Relaxed structures from a DFT study of cyclo[CH2CHCHCHCHCHCHCH] adsorbed on Cu(111)

They can include metastable forms and reference structures, such as a clean host or a free molecule. Learned potentials proposed many of the starting structures, and made any amorphous part.

A slab (C8Cu64H9), relaxed in rev-vdW-DF2 with the first 32 atoms held:
81
Lattice="10.2041 0 0 -5.102 8.837 0 0 0 25" pbc="T T F"
Cu 1.276 0.736 6
Cu 3.826 0.736 6
Cu 6.378 0.736 6
Cu 8.929 0.736 6
Cu 0 2.946 6
Cu 2.551 2.946 6
Cu 5.102 2.946 6
Cu 7.653 2.946 6
Cu -1.276 5.155 6
Cu 1.275 5.155 6
Cu 3.826 5.155 6
Cu 6.378 5.155 6
Cu -2.551 7.364 6
Cu 0 7.364 6
Cu 2.551 7.364 6
Cu 5.102 7.364 6
Cu 0 0 8.083
Cu 2.551 0 8.083
Cu 5.102 0 8.083
Cu 7.653 0 8.083
Cu -1.276 2.209 8.083
Cu 1.275 2.209 8.083
Cu 3.826 2.209 8.083
Cu 6.378 2.209 8.083
Cu -2.551 4.418 8.083
Cu 0 4.418 8.083
Cu 2.551 4.418 8.083
Cu 5.102 4.418 8.083
Cu -3.827 6.628 8.083
Cu -1.276 6.628 8.083
Cu 1.276 6.628 8.083
Cu 3.826 6.628 8.083
Cu -0.023 1.492 10.138
Cu 5.072 1.506 10.142
Cu 7.62 1.495 10.134
Cu -1.301 3.709 10.124
Cu -0.032 5.911 10.119
Cu 2.54 5.9 10.148
Cu -3.849 8.122 10.134
Cu -1.308 8.123 10.129
Cu 1.237 8.115 10.122
Cu 3.801 8.116 10.133
Cu 2.526 1.525 10.172
Cu 1.279 3.689 10.164
Cu 6.33 3.708 10.179
Cu -2.603 5.907 10.159
Cu 5.066 5.895 10.187
Cu 3.808 3.702 10.276
Cu 1.195 5.201 12.147
Cu 3.782 0.732 12.17
Cu 6.355 0.713 12.163
Cu 1.237 0.774 12.199
Cu 8.9 0.766 12.205
Cu -0.049 2.965 12.172
Cu 7.673 2.964 12.156
Cu -1.307 5.19 12.183
Cu -2.584 7.405 12.191
Cu -0.053 7.385 12.193
Cu 2.497 7.433 12.166
Cu 5.082 7.454 12.178
Cu 5.137 2.868 12.304
Cu 6.351 5.204 12.279
Cu 3.755 5.281 12.288
Cu 2.512 2.96 12.382
C 5.263 2.257 14.391
H 7.19 3.114 14.373
C 6.118 3.378 14.39
H 5.835 1.322 14.463
C 2.468 4.184 14.456
H 1.408 4.482 14.463
C 5.906 4.781 14.504
C 3.334 5.336 14.462
C 2.669 2.809 14.568
C 4.725 5.564 14.574
H 2.759 6.261 14.588
H 6.82 5.345 14.725
H 4.948 6.625 14.744
H 1.752 2.247 14.775
H 3.683 1.028 15.044
C 3.909 2.107 15.047
H 4.044 2.386 16.116

A slab (C8Cu64H9), relaxed in rev-vdW-DF2 with the first 32 atoms held:
81
Lattice="10.2041 0 0 -5.102 8.837 0 0 0 25" pbc="T T F"
Cu 1.276 0.736 6
Cu 3.826 0.736 6
Cu 6.378 0.736 6
Cu 8.929 0.736 6
Cu 0 2.946 6
Cu 2.551 2.946 6
Cu 5.102 2.946 6
Cu 7.653 2.946 6
Cu -1.276 5.155 6
Cu 1.275 5.155 6
Cu 3.826 5.155 6
Cu 6.378 5.155 6
Cu -2.551 7.364 6
Cu 0 7.364 6
Cu 2.551 7.364 6
Cu 5.102 7.364 6
Cu 0 0 8.083
Cu 2.551 0 8.083
Cu 5.102 0 8.083
Cu 7.653 0 8.083
Cu -1.276 2.209 8.083
Cu 1.275 2.209 8.083
Cu 3.826 2.209 8.083
Cu 6.378 2.209 8.083
Cu -2.551 4.418 8.083
Cu 0 4.418 8.083
Cu 2.551 4.418 8.083
Cu 5.102 4.418 8.083
Cu -3.827 6.628 8.083
Cu -1.276 6.628 8.083
Cu 1.276 6.628 8.083
Cu 3.826 6.628 8.083
Cu 5.065 1.485 10.129
Cu 7.623 1.49 10.133
Cu -1.29 3.693 10.144
Cu 3.783 3.694 10.14
Cu 6.344 3.708 10.123
Cu -2.583 5.92 10.129
Cu 5.068 5.91 10.124
Cu -1.31 8.115 10.131
Cu 1.242 8.113 10.137
Cu 3.799 8.113 10.13
Cu -0.019 1.495 10.186
Cu 2.499 1.506 10.205
Cu -0.014 5.892 10.167
Cu 2.499 5.891 10.161
Cu -3.861 8.149 10.165
Cu 1.25 3.689 10.255
Cu 3.81 0.727 12.181
Cu 6.334 0.743 12.201
Cu 8.841 0.714 12.159
Cu 5.116 2.957 12.158
Cu 7.573 2.965 12.164
Cu -1.353 5.208 12.171
Cu 3.818 5.208 12.159
Cu 6.337 5.185 12.194
Cu -2.594 7.384 12.205
Cu -0.045 7.398 12.197
Cu 2.5 7.389 12.187
Cu 5.056 7.371 12.173
Cu -0.129 2.961 12.264
Cu 2.625 2.953 12.308
Cu 1.226 5.198 12.311
Cu 1.239 0.747 12.356
H 9.364 0.822 14.389
C 0.004 1.531 14.406
C 3.163 2.757 14.413
C -0.457 2.891 14.443
C 2.723 4.092 14.4
H 3.543 4.83 14.369
C 1.257 0.915 14.528
H 4.258 2.692 14.469
H -1.547 2.934 14.559
C 0.14 4.168 14.623
C 1.441 4.705 14.551
H -0.615 4.938 14.824
H 1.495 5.774 14.786
H -3.909 8.683 14.76
H 3.272 0.778 15.128
C 2.504 1.565 15.07
H 2.284 1.862 16.12

A slab (C8Cu64H9), relaxed in rev-vdW-DF2 with the first 32 atoms held:
81
Lattice="10.2041 0 0 -5.102 8.837 0 0 0 25" pbc="T T F"
Cu 1.276 0.736 6
Cu 3.826 0.736 6
Cu 6.378 0.736 6
Cu 8.929 0.736 6
Cu 0 2.946 6
Cu 2.551 2.946 6
Cu 5.102 2.946 6
Cu 7.653 2.946 6
Cu -1.276 5.155 6
Cu 1.275 5.155 6
Cu 3.826 5.155 6
Cu 6.378 5.155 6
Cu -2.551 7.364 6
Cu 0 7.364 6
Cu 2.551 7.364 6
Cu 5.102 7.364 6
Cu 0 0 8.083
Cu 2.551 0 8.083
Cu 5.102 0 8.083
Cu 7.653 0 8.083
Cu -1.276 2.209 8.083
Cu 1.275 2.209 8.083
Cu 3.826 2.209 8.083
Cu 6.378 2.209 8.083
Cu -2.551 4.418 8.083
Cu 0 4.418 8.083
Cu 2.551 4.418 8.083
Cu 5.102 4.418 8.083
Cu -3.827 6.628 8.083
Cu -1.276 6.628 8.083
Cu 1.276 6.628 8.083
Cu 3.826 6.628 8.083
Cu -0.031 1.488 10.136
Cu 2.516 1.498 10.144
Cu 5.069 1.488 10.141
Cu 7.622 1.49 10.143
Cu -1.308 3.7 10.136
Cu 3.792 3.7 10.139
Cu 6.344 3.7 10.145
Cu -2.582 5.916 10.134
Cu 5.068 5.913 10.132
Cu -3.861 8.124 10.135
Cu -1.306 8.122 10.137
Cu 1.245 3.724 10.176
Cu -0.015 5.904 10.167
Cu 2.497 5.925 10.217
Cu 1.26 8.11 10.171
Cu 3.773 8.111 10.165
Cu 1.24 0.762 12.204
Cu 3.783 0.765 12.208
Cu 6.336 0.786 12.19
Cu 8.896 0.776 12.199
Cu -0.057 2.949 12.181
Cu 2.524 2.958 12.207
Cu 5.071 2.961 12.21
Cu 7.611 2.97 12.21
Cu 3.833 5.146 12.165
Cu -1.346 5.168 12.173
Cu 6.35 5.177 12.198
Cu -2.595 7.392 12.202
Cu -0.071 7.409 12.169
Cu 5.086 7.397 12.172
Cu 1.215 5.147 12.35
Cu 2.544 7.423 12.357
H 3.999 5.668 14.416
H 0.401 7.126 14.393
H -0.007 4.87 14.549
C 1.314 6.512 14.479
C 2.532 7.249 14.478
C 1.063 5.123 14.564
H 1.511 3.039 14.749
H 2.416 8.306 14.748
H 4.66 7.271 14.788
C 3.806 6.601 14.987
C 1.86 4.019 15.102
C 2.775 3.97 16.109
H 3.053 2.962 16.436
C 3.758 6.244 16.444
C 3.332 5.051 16.901
H 4.154 6.975 17.155
H 3.455 4.834 17.968
